Relaxed surfaces of Ta2O5 (Pmmn)

Miller indices refer to the conventional cell with roughly a = 3.8 Å, b = 13.0 Å, c = 3.9 Å. A slab's termination, or an adsorbate's site, needn't be the most stable one. Unless it was free, the lattice is the bulk crystal's, which may come from another functional.

A (121) slab (50 O and 20 Ta atoms), relaxed in r2SCAN:
70
Lattice="5.4539 0 0 -0.0561 14.1008 0 0 0 30.2789" pbc="T T F"
O 0.814 9.588 7.361
Ta 0.42 10.019 8.976
O 4.517 0.318 9.184
O 1.757 0.802 9.172
O 0.348 11.921 9.157
O 4.279 9.134 9.553
Ta 0.345 13.645 9.964
O 1.635 9.18 10.139
O 3.111 6.696 10.416
Ta 2.124 2.094 10.454
O 1.852 4.014 10.497
Ta 3.239 8.604 11.014
O 1.973 12.877 11.311
O 3.576 1.774 11.436
O 0.746 1.373 11.451
Ta 2.231 5.555 11.626
O 4.713 13.285 11.704
O 3.254 10.405 11.907
O 4.656 8.052 12.3
O 1.942 7.56 12.378
Ta 3.183 12.194 12.47
O 3.475 4.931 12.73
O 0.625 5.466 12.819
Ta 4.858 0.929 12.876
O 3.33 0.05 13.641
O 4.726 2.71 13.589
Ta 0.471 7.602 13.603
O 4.646 11.69 13.918
O 0.663 0.425 14.063
O 1.952 12.097 14.072
Ta 4.992 4.461 14.166
O 0.544 9.304 14.371
O 4.654 6.509 14.718
O 1.829 6.875 14.996
Ta 0.521 11.124 15.011
O 0.926 4.062 15.282
Ta 2.177 13.914 15.268
O 3.555 4.428 15.561
O 2.211 1.633 15.908
Ta 3.217 6.476 16.113
O 2.092 10.512 16.215
O 0.747 12.94 16.207
O 3.506 13.348 16.361
O 4.879 10.887 16.637
Ta 2.284 3.335 16.676
O 3.483 8.227 16.69
Ta 3.351 10.008 17.403
O 2.13 5.471 17.46
O 4.734 6.006 17.549
Ta 4.97 12.844 17.809
O 0.813 3.377 17.901
O 3.553 2.885 17.979
O 4.955 0.532 18.372
O 3.44 11.753 18.575
Ta 0.524 5.382 18.653
O 4.633 9.163 18.843
O 2.009 9.564 18.828
O 0.726 12.161 18.968
Ta 4.97 2.333 19.265
O 0.903 6.923 19.782
Ta 0.631 8.843 19.825
O 5.098 4.241 19.862
O 1.12 1.757 20.139
Ta 2.354 11.392 20.315
O 3.93 1.803 20.726
O 0.998 10.135 21.107
O 3.692 10.619 21.095
O 2.35 13.116 21.121
Ta 2.335 0.918 21.303
O 1.941 1.349 22.918

A (001) slab (30 O and 12 Ta atoms), relaxed in r2SCAN:
42
Lattice="3.8366 0 0 0 13.0035 0 0 0 26.6023" pbc="T T F"
O 2.877 1.158 7.21
O 2.877 5.344 7.21
Ta 2.877 1.33 8.913
Ta 2.877 5.172 8.913
O 2.877 3.251 9.127
O 0.959 0.668 9.225
O 0.959 5.834 9.225
O 0.959 9.753 9.205
O 2.877 7.532 9.264
O 2.877 11.973 9.264
Ta 0.959 7.871 9.679
Ta 0.959 11.634 9.679
O 2.877 1.192 11.187
O 2.877 5.31 11.187
O 0.959 7.941 11.438
O 0.959 11.564 11.438
Ta 2.877 1.337 12.956
Ta 2.877 5.164 12.956
O 2.877 3.251 13.071
O 0.959 0.835 13.237
O 0.959 5.666 13.237
O 2.877 7.337 13.365
O 2.877 12.168 13.365
O 0.959 9.753 13.531
Ta 0.959 7.839 13.646
Ta 0.959 11.666 13.646
O 2.877 1.439 15.164
O 2.877 5.063 15.164
O 0.959 7.693 15.416
O 0.959 11.812 15.416
Ta 2.877 1.37 16.924
Ta 2.877 5.132 16.924
O 0.959 1.03 17.338
O 0.959 5.471 17.338
O 2.877 3.251 17.397
O 2.877 7.17 17.377
O 2.877 12.335 17.377
O 0.959 9.753 17.476
Ta 0.959 7.832 17.689
Ta 0.959 11.674 17.689
O 0.959 7.66 19.392
O 0.959 11.845 19.392
